Relaxed point defects in MgSCdSe (Pmn21)

Each is one defect in a periodic cell, named by the atoms that it adds and removes. Nearby atoms may have rearranged, and its site needn't be the most stable one. Unless it was free, the lattice is the bulk crystal's, which may come from another functional.

Mg in place of one Se atom (Cd12Mg13S12Se11, charge +4), relaxed in r2SCAN:
48
Lattice="0 7.2841 -6.7512 0 7.2841 6.7512 12.5138 0 0" pbc="T T T"
S 4.269 7.781 -4.433
S 8.248 7.779 -4.435
S 0.001 7.699 -4.332
Mg 2.262 6.859 -3.601
Mg 10.255 6.853 -3.605
Cd 4.261 10.177 -3.627
Cd 8.254 10.175 -3.629
Mg 6.258 6.688 -3.482
Cd 0.002 5.311 -2.368
S 1.973 6.664 -1.072
S 10.539 6.659 -1.074
Se -0.001 2.925 -1.009
Se 4.255 2.893 -1.012
Se 8.254 2.893 -1.018
S 6.257 6.78 -1.028
Se 4.067 10.096 -0.972
Se 8.443 10.095 -0.974
Cd 6.255 11.498 -0.335
Cd 6.256 4.383 -0.208
Mg 0 0.406 -0.078
Mg 4.289 0.514 -0.136
Mg 8.223 0.515 -0.138
Cd 2.256 4.181 -0.103
Cd 10.253 4.177 -0.106
Mg 4.208 7.708 -0.059
Mg 8.31 7.705 -0.062
Cd 10.014 11.855 -0.05
Cd 2.5 11.855 -0.04
Mg 12.512 7.309 0.171
Se 6.263 11.597 2.314
Se 6.257 4.377 2.418
S 4.14 7.742 2.369
S 8.379 7.743 2.367
Se 2.117 4.307 2.511
Se 10.396 4.309 2.508
S 0.003 7.666 2.503
Se 1.954 11.569 2.517
Se 10.576 11.565 2.507
Cd 12.512 2.904 2.646
Mg 0.01 9.95 3.087
Cd 4.232 10.168 3.117
Cd 8.299 10.17 3.111
Mg 6.26 6.784 3.259
Mg 2.158 6.725 3.36
Mg 10.36 6.728 3.359
S 6.256 6.664 5.705
S 2.115 6.831 5.814
S 10.398 6.834 5.813

Mg in place of one Se atom (Cd12Mg13S12Se11, charge -2), relaxed in r2SCAN:
48
Lattice="0 7.2841 -6.7512 0 7.2841 6.7512 12.5138 0 0" pbc="T T T"
S 0.109 7.569 -4.535
S 4.232 7.777 -4.301
S 8.38 7.845 -4.259
Se 10.408 4.448 -4.085
Mg 2.147 6.627 -3.539
Cd 8.418 10.311 -3.49
Mg 6.305 6.786 -3.404
Mg 10.551 6.913 -3.41
Cd 4.133 10.195 -3.424
Cd -0.001 9.986 -3.305
Mg 10.998 9.761 -1.125
S 2.286 6.601 -1.039
Se 4.269 2.871 -0.874
Se 12.505 3.098 -0.876
S 6.307 6.829 -0.926
S 10.59 7.124 -0.902
Se 8.311 3.046 -0.848
Se 3.996 10.285 -0.808
Se 8.456 10.282 -0.804
Mg 0.127 0.638 -0.206
Cd 10.393 4.535 -0.164
Cd 6.173 11.617 -0.165
Cd 2.188 4.246 -0.088
Cd 6.229 4.419 -0.082
Mg 4.192 7.853 -0.075
Cd 1.105 10.363 -0.123
Mg 4.163 0.445 -0.031
Mg 8.334 0.62 0.021
Mg 8.335 7.861 -0.003
Mg 0.41 7.703 0.099
Cd 11.466 12.261 0.06
Se 2.121 11.534 2.307
Se 10.46 4.451 2.433
S 4.196 7.737 2.411
Se 2.026 4.276 2.539
S 8.325 7.823 2.454
Se 6.23 11.647 2.504
Se 6.239 4.356 2.573
S 0.047 7.735 2.558
Cd 4.117 10.179 3.221
Cd 0.028 10.253 3.228
Cd 8.343 10.264 3.238
Mg 2.136 6.715 3.426
Mg 6.265 6.798 3.377
Mg 10.423 6.812 3.371
S 2.146 6.823 5.803
S 6.306 6.799 5.845
S 10.401 7.164 5.773

Mg in place of one Se atom (Cd12Mg13S12Se11, charge -4), relaxed in r2SCAN:
48
Lattice="0 7.2841 -6.7512 0 7.2841 6.7512 12.5138 0 0" pbc="T T T"
S 12.489 7.6 -4.348
S 4.137 7.748 -4.336
S 8.34 7.722 -4.327
Mg 2.028 6.612 -3.539
Mg 10.447 6.605 -3.49
Mg 6.232 6.763 -3.454
Cd 8.45 10.203 -3.461
Cd 4.035 10.231 -3.413
Cd 0.069 9.889 -2.051
S 2.159 6.662 -1.062
S 10.333 6.657 -1.009
S 6.25 6.845 -0.991
Cd 1.556 12.024 -1.018
Se 4.324 2.959 -0.9
Se 8.308 2.959 -0.796
Se 8.401 10.24 -0.815
Se 4.043 10.269 -0.77
Cd 10.849 11.875 -0.735
Se 0.005 3.022 -0.478
Mg 12.495 7.676 -0.364
Cd 6.238 11.501 -0.165
Cd 6.301 4.456 -0.076
Mg 4.147 7.831 -0.145
Mg 8.351 7.82 -0.105
Mg 8.278 0.53 -0.037
Mg 12.495 0.465 -0.015
Mg 4.218 0.554 -0.048
Cd 2.275 4.341 0.029
Cd 10.334 4.372 0.242
Mg 0.072 10.447 0.772
S 12.501 7.923 2.241
S 4.243 7.724 2.326
S 8.315 7.679 2.361
Se 1.987 11.427 2.397
Se 10.484 11.433 2.51
Se 6.269 11.618 2.519
Se 6.25 4.262 2.577
Se 1.949 4.373 2.625
Se 10.696 4.228 2.887
Mg 10.461 6.77 3.216
Mg 2.079 6.862 3.158
Cd 4.147 10.162 3.189
Mg 6.265 6.704 3.332
Cd 8.362 10.119 3.294
Cd 12.497 10.216 3.753
S 10.352 7.188 5.624
S 2.137 7.325 5.564
S 6.244 6.742 5.804

Mg in place of one Se atom (Cd12Mg13S12Se11, charge +3, atomic moments summing to 0.4 μB), relaxed in r2SCAN:
48
Lattice="0 7.2841 -6.7512 0 7.2841 6.7512 12.5138 0 0" pbc="T T T"
S 4.119 7.73 -4.277
S 8.397 7.732 -4.277
S 0.001 7.616 -4.245
Cd 4.193 10.142 -3.482
Cd 8.319 10.143 -3.479
Mg 6.259 6.781 -3.408
Mg 2.111 6.689 -3.32
Mg 10.404 6.685 -3.323
S 6.259 6.728 -0.948
Se 4.166 2.833 -0.832
Se 8.349 2.832 -0.84
S 2.094 6.772 -0.832
S 10.424 6.774 -0.836
Se 4.072 10.2 -0.845
Se 8.441 10.201 -0.842
Se 12.512 2.942 -0.596
Cd 6.255 11.561 -0.156
Cd 2.222 4.347 -0.073
Cd 6.26 4.302 -0.138
Cd 10.287 4.349 -0.077
Mg 4.188 0.414 0.021
Mg 8.327 0.415 0.021
Mg 4.241 7.779 -0.027
Mg 8.277 7.778 -0.029
Cd 1.961 11.509 -0.029
Cd 10.559 11.504 -0.034
Mg 0.001 0.446 0.058
Mg 0.002 7.247 0.239
Cd 12.509 2.776 2.364
S 4.306 7.839 2.425
S 8.209 7.836 2.423
Se 6.255 4.295 2.518
Se 6.256 11.672 2.481
Se 2.028 11.527 2.584
Se 10.488 11.523 2.58
Se 2.024 4.398 2.699
Se 10.484 4.402 2.694
S 0.001 7.636 2.665
Mg 2.336 6.926 3.314
Mg 10.18 6.929 3.316
Cd 4.238 10.249 3.267
Cd 8.277 10.248 3.259
Mg 6.258 6.706 3.4
Cd 0.001 10.137 3.471
Mg 0 5.408 4.371
S 1.962 6.66 5.764
S 10.554 6.659 5.764
S 6.257 6.721 5.852

Mg in place of one Se atom (Cd12Mg13S12Se11, charge -3, atomic moments summing to 0.4 μB), relaxed in r2SCAN:
48
Lattice="0 7.2841 -6.7512 0 7.2841 6.7512 12.5138 0 0" pbc="T T T"
S 0.02 7.596 -4.321
S 4.148 7.746 -4.314
S 8.365 7.74 -4.346
Mg 2.06 6.594 -3.476
Mg 10.473 6.618 -3.511
Mg 6.259 6.773 -3.454
Cd 8.438 10.213 -3.461
Cd 4.073 10.23 -3.441
Cd 12.494 9.825 -2.064
S 2.186 6.611 -0.983
S 10.345 6.657 -1.032
S 6.256 6.869 -0.991
Se 8.264 2.955 -0.911
Cd 10.873 11.897 -0.926
Se 4.257 2.961 -0.824
Se 4.01 10.296 -0.796
Se 8.417 10.278 -0.817
Cd 1.574 11.96 -0.826
Se 12.48 2.994 -0.447
Mg 0.015 7.624 -0.357
Cd 6.222 11.519 -0.182
Mg 8.293 0.547 -0.061
Cd 6.282 4.466 -0.125
Mg 8.367 7.841 -0.132
Mg 4.154 7.857 -0.119
Mg 0.005 0.442 0.011
Mg 4.219 0.532 -0.031
Cd 2.188 4.297 0.139
Cd 10.26 4.361 0.156
Mg 12.511 10.411 0.81
S 0.006 7.961 2.229
S 8.316 7.713 2.338
S 4.24 7.748 2.354
Se 2.012 11.421 2.435
Se 10.557 11.434 2.44
Se 6.259 4.277 2.533
Se 6.26 11.62 2.509
Se 1.9 4.335 2.757
Se 10.636 4.28 2.779
Mg 10.46 6.818 3.187
Mg 2.085 6.853 3.176
Cd 8.385 10.156 3.177
Mg 6.272 6.715 3.324
Cd 4.158 10.169 3.264
Cd 0.036 10.251 3.792
S 2.14 7.225 5.598
S 10.382 7.198 5.614
S 6.253 6.751 5.799

Cd in place of one S atom (Cd13Mg12S11Se12, charge +4), relaxed in r2SCAN:
48
Lattice="0 7.2841 -6.7512 0 7.2841 6.7512 12.5138 0 0" pbc="T T T"
S 4.21 7.827 -4.32
S 8.319 7.819 -4.316
Cd 4.333 10.212 -3.505
Cd 8.171 10.204 -3.508
Mg 6.261 6.865 -3.394
Cd 0 10.831 -3.258
Mg 2.656 6.585 -3.038
Mg 9.859 6.565 -3.026
Se 4.101 2.928 -0.937
Se 8.403 2.925 -0.928
S 6.262 6.711 -0.944
Se 4.396 10.071 -0.88
Se 8.1 10.062 -0.882
Se 12.508 3.03 -0.675
S 2.089 6.842 -0.734
S 10.435 6.836 -0.727
Se 12.511 10.24 -0.702
Cd 10.112 11.407 -0.35
Cd 2.39 11.425 -0.344
Cd 6.251 4.271 -0.231
Cd 2.15 4.386 -0.055
Cd 6.252 11.775 -0.104
Mg 4.167 0.538 -0.02
Mg 8.361 0.535 -0.014
Cd 10.351 4.381 -0.041
Mg 4.271 7.707 0.095
Mg 8.254 7.703 0.102
Mg 0.006 7.779 0.213
Cd 12.498 12.8 0.802
Se 6.255 4.444 2.41
Se 1.993 11.804 2.417
Se 10.485 11.779 2.418
S 4.206 7.829 2.519
S 8.321 7.826 2.527
Se 6.248 11.734 2.517
Se 2.21 4.349 2.583
Se 10.297 4.347 2.596
S 0.006 7.848 2.796
Cd 4.243 10.236 3.2
Cd 8.254 10.234 3.206
Mg 2.231 6.749 3.376
Mg 10.302 6.75 3.378
Mg 6.262 6.796 3.415
Cd 12.502 10.423 3.463
Mg 0.015 7.938 5.396
S 2.03 6.676 5.914
S 10.514 6.669 5.931
S 6.264 6.859 5.858

Cd in place of one S atom (Cd13Mg12S11Se12, charge -2), relaxed in r2SCAN:
48
Lattice="0 7.2841 -6.7512 0 7.2841 6.7512 12.5138 0 0" pbc="T T T"
Cd 0.333 7.589 -4.619
S 4.328 7.784 -4.292
S 8.227 7.846 -4.35
Se 10.474 4.679 -4.202
Cd 8.311 10.288 -3.586
Cd 3.987 10.211 -3.531
Mg 6.307 6.746 -3.386
Mg 10.353 7.198 -3.296
Mg 2.378 6.769 -3.141
Cd 11.848 9.642 -3.128
Se 12.494 2.908 -1.061
Se 8.328 2.959 -0.885
S 6.3 6.785 -0.918
Se 4.167 10.187 -0.858
Se 8.383 10.243 -0.898
Se 4.176 2.908 -0.793
S 10.418 6.787 -0.829
S 2.177 6.671 -0.682
Se 0.037 10.333 -0.572
Mg 8.347 0.539 -0.05
Cd 10.478 4.31 -0.138
Cd 6.252 4.359 -0.088
Mg 0.042 7.817 -0.066
Cd 6.261 11.616 -0.146
Cd 2.168 11.77 -0.056
Cd 10.413 11.77 -0.093
Mg 4.165 0.47 -0.006
Cd 2.007 4.198 0.04
Mg 4.24 7.783 0.028
Mg 8.354 7.834 -0.016
S 0.019 7.808 2.43
S 8.29 7.929 2.426
Se 10.387 4.433 2.473
S 4.208 7.675 2.453
Se 6.256 11.616 2.519
Se 1.723 4.075 2.646
Se 6.142 4.376 2.557
Se 2.286 11.664 2.59
Cd 0.043 10.353 3.032
Mg 2.08 6.57 3.143
Mg 10.369 6.844 3.159
Cd 8.468 10.385 3.216
Cd 4.211 10.077 3.3
Mg 6.3 6.791 3.383
S 2.216 6.765 5.584
S 10.275 6.792 5.591
S 6.27 6.783 5.838
Mg 12.48 7.675 6.256

Cd in place of one S atom (Cd13Mg12S11Se12, charge -4), loosely relaxed in r2SCAN:
48
Lattice="0 7.2841 -6.7512 0 7.2841 6.7512 12.5138 0 0" pbc="T T T"
Cd 12.311 6.76 -4.691
S 4.254 7.79 -4.25
S 8.234 7.787 -4.215
Cd 0.334 9.326 -4.202
Mg 6.237 6.729 -3.361
Cd 3.99 10.231 -3.385
Cd 8.495 10.234 -3.428
Mg 2.134 6.84 -3.296
Mg 10.207 6.629 -3.195
Se 0.069 10.27 -1.156
Se 0.006 3.172 -1.115
S 6.268 6.831 -0.9
S 2.18 6.841 -0.814
Se 8.454 10.324 -0.77
Se 3.97 10.383 -0.752
Se 8.297 2.927 -0.716
Se 4.274 2.969 -0.722
S 10.329 6.778 -0.738
Mg 0.084 0.744 -0.311
Mg 0.007 7.935 -0.186
Cd 2.118 4.385 -0.102
Mg 4.222 7.963 -0.06
Cd 6.205 11.541 -0.103
Cd 10.742 11.874 -0.064
Mg 4.199 0.524 0.033
Cd 10.444 4.311 0.006
Mg 8.3 7.898 0.007
Mg 8.428 0.482 0.069
Cd 6.282 4.453 0.05
Cd 1.214 12.401 0.234
S 0 7.895 2.31
S 8.251 7.601 2.43
S 4.348 7.706 2.371
Se 2.006 4.424 2.504
Se 10.119 11.449 2.547
Se 10.647 4.235 2.596
Se 2.34 11.595 2.619
Se 6.268 11.59 2.584
Se 6.256 4.243 2.677
Cd 0.005 10.457 2.989
Mg 2.136 6.872 3.109
Mg 10.467 6.72 3.162
Cd 4.232 10.048 3.369
Cd 8.206 9.953 3.381
Mg 6.257 6.646 3.47
S 2.257 7.115 5.497
S 10.366 6.95 5.573
S 6.306 6.778 5.925

Cd in place of one S atom (Cd13Mg12S11Se12, charge +3, atomic moments summing to 0.5 μB), relaxed in r2SCAN:
48
Lattice="0 7.2841 -6.7512 0 7.2841 6.7512 12.5138 0 0" pbc="T T T"
Cd 12.509 6.153 -5.262
S 4.204 7.819 -4.323
S 8.313 7.817 -4.322
Cd 4.28 10.21 -3.478
Cd 8.232 10.209 -3.48
Mg 6.258 6.84 -3.406
Cd 12.512 10.735 -3.249
Mg 2.589 6.595 -3.089
Mg 9.929 6.594 -3.087
S 6.257 6.756 -0.952
Se 4.162 2.922 -0.91
Se 8.351 2.922 -0.907
Se 4.268 10.148 -0.856
Se 8.243 10.147 -0.857
Se 0 2.981 -0.752
S 2.093 6.8 -0.763
S 10.422 6.8 -0.762
Se -0.001 10.155 -0.727
Cd 2.206 11.522 -0.261
Cd 10.305 11.52 -0.258
Cd 6.255 4.336 -0.178
Cd 2.147 4.334 -0.108
Cd 10.367 4.334 -0.109
Cd 6.256 11.712 -0.148
Mg 4.176 0.52 -0.036
Mg 8.339 0.519 -0.035
Mg 4.248 7.761 0.047
Mg 8.267 7.76 0.047
Mg 0.001 7.733 0.17
Se 2.174 4.323 2.529
Se 10.337 4.324 2.528
Se 6.256 4.402 2.46
S 4.219 7.81 2.477
S 8.295 7.81 2.477
Se 2.06 11.71 2.463
Se 6.256 11.718 2.49
Se 10.45 11.707 2.465
S 0 7.781 2.75
Cd 4.269 10.208 3.222
Cd 8.241 10.207 3.226
Mg 2.244 6.724 3.34
Mg 10.27 6.724 3.34
Mg 6.257 6.774 3.4
Cd 0 10.321 3.374
Mg 0.001 7.839 5.45
S 2.102 6.706 5.833
S 10.413 6.705 5.834
S 6.258 6.825 5.844

Cd in place of one S atom (Cd13Mg12S11Se12, charge -1, atomic moments summing to 0.3 μB), relaxed in r2SCAN:
48
Lattice="0 7.2841 -6.7512 0 7.2841 6.7512 12.5138 0 0" pbc="T T T"
Cd 0.287 7.596 -4.685
S 4.284 7.8 -4.287
S 8.25 7.855 -4.338
Se 10.485 4.678 -4.189
Cd 8.292 10.299 -3.574
Cd 4.001 10.247 -3.538
Mg 6.295 6.775 -3.394
Mg 2.389 6.683 -3.183
Mg 10.324 7.158 -3.208
Cd 11.816 9.647 -3.111
Se 12.496 2.932 -1.051
Se 8.33 2.958 -0.888
S 6.294 6.791 -0.924
Se 4.184 10.192 -0.874
Se 8.388 10.241 -0.89
Se 4.177 2.917 -0.811
S 10.412 6.777 -0.768
S 2.146 6.699 -0.731
Se 0.023 10.309 -0.572
Cd 10.46 4.298 -0.114
Cd 6.258 4.369 -0.109
Cd 6.27 11.618 -0.147
Cd 2.168 11.735 -0.106
Cd 10.409 11.76 -0.086
Mg 4.187 0.483 -0.009
Mg 8.352 0.539 -0.047
Cd 2.02 4.218 0.015
Mg 0.024 7.811 0.004
Mg 4.229 7.791 0.005
Mg 8.336 7.838 0.013
S 4.207 7.705 2.438
Se 6.147 4.388 2.534
Se 10.39 4.417 2.498
S 0.021 7.8 2.49
S 8.297 7.934 2.456
Se 2.257 11.622 2.543
Se 6.255 11.635 2.515
Se 1.723 4.073 2.614
Cd 0.023 10.338 3.047
Mg 2.108 6.563 3.142
Mg 10.362 6.829 3.202
Cd 8.457 10.393 3.218
Cd 4.225 10.096 3.293
Mg 6.291 6.798 3.383
S 2.267 6.738 5.575
S 10.32 6.797 5.642
S 6.281 6.781 5.843
Mg 0.052 7.687 6.143

Cd in place of one S atom (Cd13Mg12S11Se12, charge -3, atomic moments summing to 0.3 μB), loosely relaxed in r2SCAN:
48
Lattice="0 7.2841 -6.7512 0 7.2841 6.7512 12.5138 0 0" pbc="T T T"
Cd 12.331 6.696 -4.709
S 4.231 7.822 -4.238
S 8.297 7.774 -4.215
Cd 0.315 9.372 -4.202
Mg 6.249 6.758 -3.373
Cd 8.49 10.226 -3.437
Cd 4.049 10.268 -3.369
Mg 2.155 6.842 -3.249
Mg 10.24 6.594 -3.142
Se 0.048 10.226 -1.182
Se 0.001 3.153 -1.076
S 6.262 6.832 -0.906
Se 4.248 2.971 -0.772
S 2.161 6.851 -0.798
Se 8.424 10.308 -0.78
Se 8.304 2.928 -0.742
S 10.331 6.777 -0.707
Se 3.954 10.396 -0.745
Mg 0.144 0.709 -0.345
Cd 2.117 4.387 -0.094
Mg 12.506 7.928 -0.137
Mg 4.224 7.975 -0.06
Cd 6.19 11.547 -0.115
Cd 10.695 11.816 -0.111
Mg 4.204 0.536 0.035
Cd 10.426 4.316 0.023
Cd 6.271 4.434 0.001
Mg 8.288 7.887 0.032
Mg 8.404 0.484 0.058
Cd 1.199 12.334 0.142
S 4.327 7.769 2.385
S 0.001 7.905 2.352
Se 2.03 4.41 2.507
S 8.263 7.61 2.464
Se 10.143 11.462 2.53
Se 10.656 4.214 2.606
Se 6.277 4.265 2.638
Se 6.278 11.613 2.571
Se 2.282 11.652 2.587
Cd 12.509 10.436 3.039
Mg 2.141 6.865 3.106
Mg 10.474 6.71 3.196
Cd 4.223 10.132 3.324
Cd 8.22 9.977 3.358
Mg 6.237 6.669 3.466
S 2.282 7.059 5.505
S 10.387 6.937 5.63
S 6.296 6.775 5.926

Cd in place of one Se atom (Cd13Mg12S12Se11, charge +4), relaxed in r2SCAN:
48
Lattice="0 7.2841 -6.7512 0 7.2841 6.7512 12.5138 0 0" pbc="T T T"
S 4.28 7.785 -4.435
S 8.241 7.782 -4.436
S 0.004 7.7 -4.327
Mg 2.266 6.89 -3.593
Mg 10.257 6.892 -3.593
Cd 4.271 10.174 -3.627
Cd 8.243 10.174 -3.633
Mg 6.26 6.688 -3.479
Cd 0.007 5.284 -2.383
S 1.98 6.663 -1.077
S 10.544 6.663 -1.077
Se 4.254 2.893 -1.014
Se 8.255 2.891 -1.018
S 6.261 6.779 -1.029
Se 4.074 10.092 -0.975
Se 8.443 10.093 -0.981
Se 12.512 2.942 -0.91
Cd 6.259 11.496 -0.342
Cd 6.256 4.382 -0.215
Mg 0.003 0.403 -0.075
Mg 4.297 0.516 -0.135
Mg 8.224 0.514 -0.136
Cd 2.276 4.196 -0.085
Cd 10.233 4.196 -0.093
Mg 4.208 7.705 -0.065
Mg 8.314 7.706 -0.067
Cd 2.515 11.858 -0.057
Cd 10.003 11.858 -0.06
Mg 0.006 7.311 0.151
Se 6.251 11.603 2.305
Se 6.256 4.382 2.41
S 4.146 7.744 2.363
S 8.374 7.745 2.362
Se 2.126 4.301 2.527
Se 10.386 4.302 2.519
S 0.003 7.545 2.499
Se 2 11.61 2.505
Se 10.505 11.61 2.504
Cd -0.001 2.91 2.618
Cd 12.504 9.908 3.063
Cd 4.233 10.165 3.116
Cd 8.269 10.166 3.111
Mg 6.26 6.784 3.256
Mg 2.188 6.714 3.373
Mg 10.332 6.712 3.371
S 6.26 6.662 5.701
S 2.122 6.838 5.818
S 10.398 6.838 5.816

Cd in place of one Se atom (Cd13Mg12S12Se11, charge -2), relaxed in r2SCAN:
48
Lattice="0 7.2841 -6.7512 0 7.2841 6.7512 12.5138 0 0" pbc="T T T"
S 12.507 7.793 -4.364
S 8.322 7.771 -4.304
S 4.157 7.822 -4.199
Se 2.198 4.424 -4.029
Mg 10.473 6.686 -3.538
Cd 8.334 10.214 -3.467
Mg 6.241 6.779 -3.371
Cd 4.044 10.273 -3.379
Mg 2.028 6.843 -3.28
Cd 12.086 10.21 -3.089
Se 8.201 2.894 -0.993
Se 12.469 2.967 -1.042
S 10.403 6.716 -1.046
S 6.245 6.896 -0.901
Se 8.551 10.312 -0.854
Se 4.318 2.914 -0.784
S 2.207 6.523 -0.829
Se 3.93 10.341 -0.738
Cd 11.249 11.772 -0.699
Cd 0.685 9.741 -0.572
Cd 10.317 4.265 -0.329
Cd 6.277 11.484 -0.23
Mg 12.463 0.599 -0.082
Cd 6.298 4.482 -0.073
Mg 8.396 7.871 -0.11
Mg 8.281 0.499 -0.023
Cd 2.106 4.1 -0.036
Mg 4.098 7.879 0.004
Mg 4.264 0.522 0.083
Mg 0.04 7.289 0.087
Cd 1.526 12.184 0.158
Se 10.493 11.599 2.189
Se 10.267 4.409 2.28
S 8.283 7.81 2.374
S 12.468 7.625 2.542
S 4.159 7.783 2.479
Se 6.27 11.663 2.466
Se 1.878 4.258 2.607
Se 6.188 4.347 2.577
Cd 0.053 10.181 2.981
Cd 8.436 10.279 3.09
Mg 10.313 6.757 3.327
Cd 4.243 10.209 3.311
Mg 2.089 6.703 3.387
Mg 6.247 6.795 3.365
S 6.244 6.721 5.839
S 10.347 6.954 5.756
S 2.169 7.123 5.809

Cd in place of one Se atom (Cd13Mg12S12Se11, charge -4), loosely relaxed in r2SCAN:
48
Lattice="0 7.2841 -6.7512 0 7.2841 6.7512 12.5138 0 0" pbc="T T T"
S 0.045 7.7 -4.495
S 4.2 7.76 -4.226
S 8.347 7.806 -4.208
Se 10.402 4.469 -4.059
Mg 2.04 6.724 -3.415
Cd 4.172 10.204 -3.385
Mg 6.283 6.769 -3.328
Mg 10.529 6.882 -3.315
Cd 0.227 10.125 -3.265
Cd 8.433 10.245 -3.343
Se 0.01 2.955 -1.236
S 10.383 6.65 -0.851
S 2.121 6.706 -0.925
S 6.278 6.965 -0.871
Se 4.315 2.909 -0.835
Se 8.198 2.971 -0.814
Cd 12.082 9.86 -0.759
Se 3.879 10.317 -0.78
Se 8.538 10.356 -0.719
Cd 1.422 11.84 -0.358
Cd 2.075 4.205 -0.34
Mg 0.048 0.645 -0.196
Cd 10.478 4.162 -0.179
Cd 6.197 11.422 -0.19
Cd 10.834 12.098 -0.053
Cd 6.234 4.539 -0.035
Mg 4.113 7.892 -0.042
Mg 8.444 7.909 0.01
Mg 4.255 0.508 0.06
Mg 8.234 0.584 0.082
Mg 0 7.439 0.206
Cd 12.429 10.018 1.994
Se 2.189 4.303 2.325
S 4.229 7.776 2.439
Se 10.506 4.245 2.475
S 8.361 7.787 2.489
Se 2.091 11.635 2.464
Se 6.234 11.653 2.541
Se 6.298 4.364 2.625
S 0.033 7.385 2.656
Cd 4.1 10.236 3.255
Cd 8.365 10.265 3.269
Mg 10.38 6.622 3.424
Mg 2.21 6.651 3.373
Mg 6.287 6.805 3.42
S 2.23 7.007 5.772
S 10.299 7.175 5.803
S 6.266 6.737 5.887

Cd in place of one Se atom (Cd13Mg12S12Se11, charge +3, atomic moments summing to 0.6 μB), relaxed in r2SCAN:
48
Lattice="0 7.2841 -6.7512 0 7.2841 6.7512 12.5138 0 0" pbc="T T T"
S 4.235 7.747 -4.429
S 8.284 7.747 -4.43
S 0.003 7.69 -4.305
Cd 4.254 10.154 -3.672
Cd 8.261 10.154 -3.675
Mg 6.26 6.707 -3.485
Mg 2.228 6.826 -3.516
Mg 10.292 6.825 -3.519
Cd 0.006 5.27 -2.341
Se 4.226 2.9 -1.005
Se 8.283 2.899 -1.008
S 2.103 6.765 -0.98
S 6.261 6.77 -1.029
S 10.422 6.761 -0.985
Se 4.138 10.091 -1.019
Se 8.389 10.085 -1.022
Se 12.512 2.866 -0.818
Cd 6.265 11.52 -0.324
Cd 6.255 4.368 -0.237
Mg 4.26 0.516 -0.129
Mg 8.259 0.518 -0.13
Cd 2.253 4.275 -0.123
Cd 10.256 4.272 -0.129
Cd 2.55 11.831 -0.098
Cd 9.967 11.832 -0.096
Mg 0.004 0.352 -0.03
Mg 4.242 7.731 -0.027
Mg 8.282 7.726 -0.029
Mg 0.004 7.316 0.103
Se 6.251 11.612 2.323
Cd 12.512 2.893 2.423
Se 6.257 4.365 2.396
S 4.173 7.742 2.402
S 8.344 7.74 2.4
Se 2.037 11.572 2.439
Se 10.465 11.572 2.444
Se 2.126 4.313 2.511
Se 10.387 4.315 2.505
S 0.001 7.593 2.466
Cd 12.507 9.957 3.12
Cd 4.224 10.175 3.114
Cd 8.276 10.172 3.111
Mg 2.167 6.726 3.346
Mg 10.35 6.726 3.346
Mg 6.259 6.756 3.292
S 6.26 6.69 5.735
S 2.115 6.817 5.793
S 10.404 6.816 5.794

Cd in place of one Se atom (Cd13Mg12S12Se11, charge -1, atomic moments summing to 0.4 μB), loosely relaxed in r2SCAN:
48
Lattice="0 7.2841 -6.7512 0 7.2841 6.7512 12.5138 0 0" pbc="T T T"
S 12.49 7.553 -4.516
S 8.325 7.785 -4.271
S 4.146 7.812 -4.23
Cd 12.394 10.011 -3.602
Mg 10.425 6.702 -3.46
Mg 6.234 6.78 -3.381
Cd 8.369 10.218 -3.43
Cd 4.079 10.251 -3.382
Mg 2.04 6.817 -3.333
S 10.426 6.776 -0.972
Cd 0.666 9.836 -1.046
Se 4.315 2.9 -0.864
Se 8.246 2.929 -0.89
Se 12.478 2.994 -0.88
S 2.168 6.636 -0.876
S 6.265 6.892 -0.909
Se 8.601 10.351 -0.801
Se 3.88 10.346 -0.744
Mg 12.445 0.55 -0.199
Cd 10.33 4.343 -0.203
Cd 6.254 11.522 -0.226
Cd 11.064 11.772 -0.232
Cd 2.185 4.205 -0.14
Cd 6.266 4.47 -0.066
Mg 8.388 7.895 -0.069
Mg 4.221 0.515 0.048
Mg 8.28 0.51 0.004
Mg 4.136 7.884 -0.031
Mg 0.049 7.447 0.082
Cd 1.336 12.183 0.214
Se 10.401 4.355 2.431
S 4.179 7.761 2.441
S 8.294 7.765 2.403
Se 10.396 11.571 2.442
Se 2.014 4.333 2.484
S 12.488 7.735 2.518
Se 6.26 11.658 2.457
Se 6.227 4.319 2.588
Se 2.145 11.651 2.675
Cd 4.236 10.179 3.229
Cd 8.319 10.194 3.205
Cd 12.511 10.223 3.212
Mg 2.097 6.744 3.343
Mg 10.363 6.764 3.328
Mg 6.243 6.763 3.375
S 6.239 6.739 5.846
S 10.316 6.9 5.751
S 2.143 7.028 5.777

Cd in place of one Se atom (Cd13Mg12S12Se11, charge -3, atomic moments summing to 0.5 μB), relaxed in r2SCAN:
48
Lattice="0 7.2841 -6.7512 0 7.2841 6.7512 12.5138 0 0" pbc="T T T"
S 0.014 7.671 -4.517
S 4.186 7.774 -4.217
S 8.338 7.799 -4.207
Mg 2.02 6.753 -3.397
Mg 10.508 6.826 -3.355
Cd 0.062 10.112 -3.369
Cd 4.128 10.212 -3.381
Cd 8.415 10.233 -3.352
Mg 6.266 6.763 -3.335
Se 0.002 2.968 -1.221
S 2.117 6.701 -0.911
S 10.385 6.686 -0.881
S 6.262 6.939 -0.871
Se 4.309 2.941 -0.84
Se 8.195 2.962 -0.835
Cd 12.372 9.863 -0.769
Se 3.919 10.351 -0.763
Se 8.594 10.366 -0.728
Cd 2.062 4.204 -0.286
Mg 0.017 0.654 -0.215
Cd 10.455 4.189 -0.242
Cd 6.25 11.464 -0.208
Cd 1.488 11.994 -0.166
Cd 6.245 4.521 -0.02
Mg 4.101 7.9 -0.04
Mg 8.42 7.907 -0.013
Cd 10.976 12.08 -0.018
Mg 4.269 0.544 0.067
Mg 8.244 0.573 0.076
Mg 12.509 7.398 0.228
Cd 12.474 9.947 2.017
Se 2.13 4.286 2.371
Se 10.434 4.273 2.414
S 4.21 7.784 2.441
S 8.333 7.789 2.467
Se 2.079 11.633 2.548
Se 6.247 11.652 2.504
Se 6.271 4.349 2.634
S 0.011 7.36 2.677
Se 10.428 11.686 2.66
Cd 4.134 10.239 3.245
Cd 8.359 10.252 3.248
Mg 2.204 6.644 3.383
Mg 10.338 6.631 3.41
Mg 6.268 6.802 3.405
S 2.234 7.056 5.779
S 10.29 7.097 5.803
S 6.264 6.74 5.879
